Relaxed surfaces of BeCO3 (P4122)

Miller indices refer to the conventional cell with roughly a = 4.3 Å, c = 10.9 Å. A slab's termination, or an adsorbate's site, needn't be the most stable one. Unless it was free, the lattice is the bulk crystal's, which may come from another functional.

A (102) slab (16 Be, 16 C and 48 O atoms), relaxed in r2SCAN+rVV10:
80
Lattice="4.2892 0 0 0 13.8677 0 0 0 26.3092" pbc="T T F"
O 4.14 6.131 6.669
O 3.799 11.318 7.41
O 0.417 4.111 7.465
C 0.05 5.302 7.597
O 2.176 0.576 7.783
Be 3.67 7.219 7.771
O 2.131 7.51 7.761
Be 0.675 0.311 8.097
O 4.085 1.645 8.095
C 2.762 1.628 8.171
O 0.224 8.499 8.271
C 1.544 8.464 8.35
C 4.166 11.728 8.482
O 2.191 2.646 8.632
Be 0.623 3.034 8.583
O 4.098 5.847 8.795
O 0.28 12.932 8.776
O 2.112 9.362 9.015
Be 3.67 9.437 9.38
O 4.191 10.932 9.581
O 0.113 3.572 10.058
Be 3.907 5.15 10.231
O 2.342 5.23 10.574
O 3.85 8.61 10.764
O 0.216 1.516 10.853
Be 0.412 11.476 11.019
C 0.066 2.746 11.093
O 1.983 11.809 11.078
O 0.436 5.934 11.442
C 1.758 5.899 11.472
C 2.565 12.842 11.494
O 3.884 12.846 11.495
O 1.993 0.02 11.915
Be 0.43 0.329 11.934
C 4.207 9.091 11.874
O 0.209 10.294 12.098
O 4.162 3.256 12.228
O 2.326 6.539 12.395
Be 3.893 6.667 12.69
O 4.285 8.251 12.894
O 4.285 0.912 13.415
Be 3.893 2.495 13.62
O 2.326 2.623 13.914
O 4.162 5.907 14.081
O 0.209 12.737 14.211
C 4.207 0.071 14.435
Be 0.43 8.833 14.376
O 1.993 9.142 14.394
C 1.758 3.264 14.837
C 2.565 10.188 14.815
O 3.884 10.184 14.814
O 0.436 3.229 14.868
C 0.066 6.416 15.217
O 1.983 11.221 15.231
Be 0.412 11.555 15.291
O 3.85 0.553 15.545
O 0.216 7.646 15.456
O 2.342 3.932 15.735
Be 3.907 4.013 16.078
O 0.113 5.591 16.251
O 4.191 12.098 16.728
Be 3.67 13.593 16.929
O 2.112 13.668 17.294
O 4.098 3.316 17.514
O 0.28 10.098 17.534
Be 0.623 6.128 17.727
O 2.191 6.516 17.678
C 4.166 11.303 17.827
O 0.224 0.663 18.038
C 1.544 0.698 17.96
C 2.762 7.535 18.138
O 4.085 7.518 18.214
Be 0.675 8.851 18.213
O 2.131 1.652 18.548
Be 3.67 1.943 18.538
O 2.176 8.586 18.526
C 0.05 3.86 18.712
O 0.417 5.051 18.845
O 3.799 11.712 18.899
O 4.14 3.032 19.641

A (114) slab (24 Be, 24 C and 72 O atoms), relaxed in r2SCAN+rVV10:
120
Lattice="6.0659 0 0 0 16.3065 0 0 0 25.5257" pbc="T T F"
O 1.334 1.743 6.841
O 1.718 9.766 6.821
O 0.274 11.488 6.825
O 2.858 7.331 6.897
O 1.826 5.403 7.342
C 1.123 10.734 7.367
C 1.996 6.643 7.514
Be 2.467 8.688 7.628
O 2.373 13.51 7.71
C 1.729 2.159 7.891
Be 0.872 4.532 8.167
C 1.528 14.201 8.225
Be 6.057 12.183 8.263
O 1.296 7.343 8.389
O 1.568 15.479 8.437
Be 2.827 16.295 8.547
O 2.777 1.539 8.555
O 1.283 3.165 8.585
O 1.295 11.029 8.655
O 0.344 13.663 8.685
O 5.75 5.319 8.868
O 4.844 7.821 8.861
O 4.492 3.507 8.989
O 3.192 9.27 8.951
O 4.714 11.685 8.953
O 4.113 15.696 9.172
Be 0.009 6.911 9.266
C 4.771 4.63 9.465
C 4.203 8.657 9.547
Be 3.661 2.308 9.67
Be 2.309 10.438 9.745
C 4.851 0.029 9.981
C 4.23 12.182 10.005
Be 5.972 14.038 10.207
O 4.725 1.248 10.276
O 4.217 5.182 10.451
O 3.198 11.561 10.561
O 4.661 13.204 10.603
O 5.801 15.647 10.576
O 4.435 8.961 10.747
O 1.381 9.688 10.807
O 2.785 2.994 10.927
O 1.699 5.444 10.864
O 0.25 7.105 10.9
O 1.101 13.46 11.14
O 1.658 1.114 11.152
Be 2.986 4.585 11.297
C 1.168 6.388 11.518
C 1.863 2.29 11.556
Be 0.645 0.037 11.767
Be 5.408 8.201 11.768
C 1.175 9.974 12.015
C 1.753 14.039 12.047
Be 2.995 11.782 12.203
O 1.567 15.223 12.44
O 1.264 2.845 12.52
O 0.234 9.283 12.631
O 2.711 13.35 12.639
O 1.443 6.701 12.707
O 1.782 10.853 12.68
O 4.815 3.272 12.846
O 4.476 7.424 12.819
O 5.744 0.775 12.886
O 3.267 4.842 12.895
O 4.297 11.28 13.005
O 4.6 15.208 13.086
Be 6.028 2.343 13.323
C 4.786 0.086 13.478
C 4.208 4.151 13.511
Be 2.375 5.924 13.758
Be 3.678 14.089 13.759
C 4.201 7.738 14.008
C 4.896 11.835 13.97
Be 6.019 9.54 14.229
O 4.134 0.665 14.386
O 4.691 13.012 14.373
O 3.283 7.02 14.626
O 5.818 11.131 14.599
O 4.413 4.437 14.719
O 4.731 8.681 14.662
O 1.402 5.164 14.779
O 1.628 0.922 14.923
O 2.768 14.785 14.95
O 0.165 2.565 14.965
O 1.184 8.943 15.075
O 1.692 12.877 15.25
Be 2.939 0.087 15.319
C 1.197 1.944 15.521
C 1.818 14.096 15.544
Be 5.342 3.687 15.781
Be 0.628 11.817 15.855
C 1.17 5.468 15.979
C 1.738 9.495 16.061
Be 3.042 7.214 16.26
O 1.081 14.736 16.354
O 1.459 10.618 16.537
O 1.681 2.44 16.573
O 0.159 4.855 16.575
O 1.811 6.304 16.665
O 2.717 8.806 16.658
O 3.377 0.462 16.841
O 4.328 3.096 16.871
O 4.316 10.96 16.94
O 5.81 12.587 16.971
Be 5.86 14.137 16.979
O 4.329 6.782 17.136
O 4.601 14.952 17.089
Be 3.024 1.943 17.263
C 4.561 16.231 17.301
Be 3.905 9.593 17.359
C 4.762 11.967 17.634
O 5.406 0.616 17.816
Be 5.5 5.437 17.898
C 5.029 7.482 18.012
C 4.156 3.391 18.159
O 4.859 8.722 18.184
O 5.891 6.794 18.628
O 3.307 2.637 18.701
O 4.751 4.36 18.705
O 4.367 12.382 18.685

A (102) slab (24 Be, 24 C and 72 O atoms), relaxed in r2SCAN+rVV10 with the first 40 atoms held:
120
Lattice="4.2892 0 0 0 13.8677 0 0 0 33.0494" pbc="T T F"
O 0 0.882 13.45
Be 3.837 2.464 13.641
O 2.272 2.535 13.979
O 4.058 5.938 14.06
O 2.017 9.183 14.342
O 0.231 12.714 14.261
Be 0.453 8.838 14.353
C 0 0.065 14.487
O 0.376 3.255 14.84
C 1.696 3.255 14.84
C 2.593 10.188 14.84
O 3.913 10.188 14.84
C 0 6.444 15.192
O 2.017 11.194 15.337
Be 0.453 11.539 15.327
O 0.231 7.663 15.418
O 4.058 0.571 15.619
O 2.272 3.974 15.7
Be 3.837 4.045 16.038
O 0 5.628 16.229
O 0 12.096 16.82
Be 3.837 13.679 17.012
O 2.272 13.75 17.349
O 4.058 3.285 17.43
O 0.231 10.061 17.631
Be 0.453 6.185 17.723
O 2.017 6.53 17.713
C 0 11.279 17.858
O 0.376 0.601 18.21
C 1.696 0.601 18.21
C 2.593 7.535 18.21
O 3.913 7.535 18.21
C 0 3.791 18.562
O 2.017 8.541 18.707
Be 0.453 8.885 18.697
O 0.231 5.01 18.788
O 4.058 11.786 18.989
O 2.272 1.321 19.071
Be 3.837 1.391 19.408
O 0 2.974 19.599
O 4.12 6.118 6.679
O 3.784 11.321 7.397
O 0.387 4.098 7.482
C 0.021 5.29 7.61
O 2.139 0.584 7.768
Be 3.649 7.208 7.778
O 2.11 7.498 7.769
Be 0.639 0.315 8.087
O 4.047 1.644 8.108
C 2.725 1.626 8.18
O 0.204 8.493 8.266
C 1.524 8.459 8.346
C 4.142 11.732 8.472
Be 0.588 3.025 8.606
O 2.153 2.634 8.661
O 4.063 5.835 8.806
O 0.238 12.941 8.77
O 2.093 9.365 9
Be 3.65 9.441 9.367
O 4.174 10.936 9.568
O 0.066 3.557 10.079
Be 3.857 5.136 10.242
O 2.293 5.216 10.581
O 3.834 8.625 10.753
O 0.206 1.503 10.875
Be 0.401 11.482 11.002
C 0.013 2.729 11.111
O 1.972 11.821 11.052
O 0.387 5.93 11.439
C 1.709 5.913 11.458
C 2.555 12.841 11.499
O 3.874 12.841 11.505
O 1.984 0.009 11.944
C 4.196 9.106 11.861
Be 0.42 0.317 11.956
O 0.2 10.308 12.085
O 4.062 3.228 12.242
O 2.277 6.596 12.348
Be 3.842 6.695 12.67
O 4.276 8.267 12.878
O 4.276 9.456 20.171
Be 3.842 11.029 20.379
O 2.277 11.128 20.702
O 4.062 0.628 20.808
O 0.2 7.415 20.964
Be 0.42 3.538 21.094
O 1.984 3.846 21.105
C 4.196 8.618 21.189
O 3.874 4.882 21.544
C 2.555 4.883 21.551
O 0.387 11.793 21.61
C 1.709 11.811 21.592
C 0.013 1.127 21.938
O 1.972 5.903 21.997
Be 0.401 6.242 22.047
O 0.206 2.353 22.174
O 3.834 9.099 22.297
O 2.293 12.507 22.469
Be 3.857 12.587 22.808
O 0.066 0.299 22.971
O 4.174 6.788 23.481
Be 3.65 8.282 23.682
O 2.093 8.358 24.05
O 4.063 11.889 24.244
O 0.238 4.782 24.279
Be 0.588 0.831 24.443
O 2.153 1.221 24.388
C 4.142 5.992 24.578
C 1.524 9.264 24.704
O 0.204 9.231 24.783
C 2.725 2.23 24.869
O 4.047 2.212 24.941
Be 0.639 3.541 24.963
O 2.139 3.272 25.282
O 2.11 10.225 25.281
Be 3.649 10.516 25.271
C 0.021 12.434 25.44
O 0.387 13.626 25.567
O 3.784 6.403 25.652
O 4.12 11.606 26.371
